Relaxed crystal structures

FeVO4 (F-43m), relaxed in r2SCAN+U:
{"group": "F-43m", "cell": {"a": 8.215}, "sites": [["Fe", "4a", 0, 0, 0], ["V", "4c", 0.25, 0.25, 0.25], ["O", "16e", 0.1303, 0.1303, 0.1303]]}

FeIn2O4 (I41/amd), relaxed in r2SCAN+U:
{"group": "I4_1/amd", "origin": 2, "cell": {"a": 6.308, "c": 9.143}, "sites": [["Fe", "4a", 0, 0.75, 0.125], ["In", "8d", 0, 0, 0.5], ["O", "16h", 0, 0.0119, 0.261]]}

Lu2FeO4 (I41/amd), relaxed in r2SCAN+U:
{"group": "I4_1/amd", "origin": 2, "cell": {"a": 6.424, "c": 9.286}, "sites": [["Lu", "8c", 0, 0, 0], ["Fe", "4b", 0, 0.25, 0.375], ["O", "16h", 0, 0.0119, 0.7611]]}

Fe4V3O13 (Cm), relaxed in r2SCAN+U:
{"group": "Cm", "cell": {"a": 11.138, "b": 11.619, "c": 8.056, "beta": 93.15}, "sites": [["Fe", "2a", 0, 0, 0], ["Fe", "2a", 0.4386, 0, 0.1443], ["Fe", "4b", 0.142, 0.1425, 0.7103], ["V", "2a", 0.1921, 0, 0.3677], ["V", "4b", 0.4215, 0.2339, 0.9003], ["O", "2a", 0.0913, 0, 0.8076], ["O", "2a", 0.1041, 0, 0.187], ["O", "2a", 0.3387, 0, 0.3255], ["O", "4b", 0.0214, 0.2479, 0.7477], ["O", "4b", 0.162, 0.1182, 0.4864], ["O", "4b", 0.2855, 0.1856, 0.8182], ["O", "4b", 0.4077, 0.367, 0.9891], ["O", "4b", 0.4787, 0.1401, 0.0437]]}

FeVO4 (P-43m), relaxed in r2SCAN+U:
{"group": "P-43m", "cell": {"a": 4.15}, "sites": [["Fe", "1a", 0, 0, 0], ["V", "1b", 0.5, 0.5, 0.5], ["O", "4e", 0.2618, 0.2618, 0.2618]]}

FeVO4 (F-43m), relaxed in r2SCAN:
{"group": "F-43m", "cell": {"a": 8.193}, "sites": [["Fe", "4a", 0, 0, 0], ["V", "4c", 0.25, 0.25, 0.25], ["O", "16e", 0.1299, 0.1299, 0.1299]]}

FeAsO4 (F-43m), relaxed in r2SCAN+U:
{"group": "F-43m", "cell": {"a": 8.114}, "sites": [["Fe", "4a", 0, 0, 0], ["As", "4c", 0.25, 0.25, 0.25], ["O", "16e", 0.1314, 0.1314, 0.1314]]}
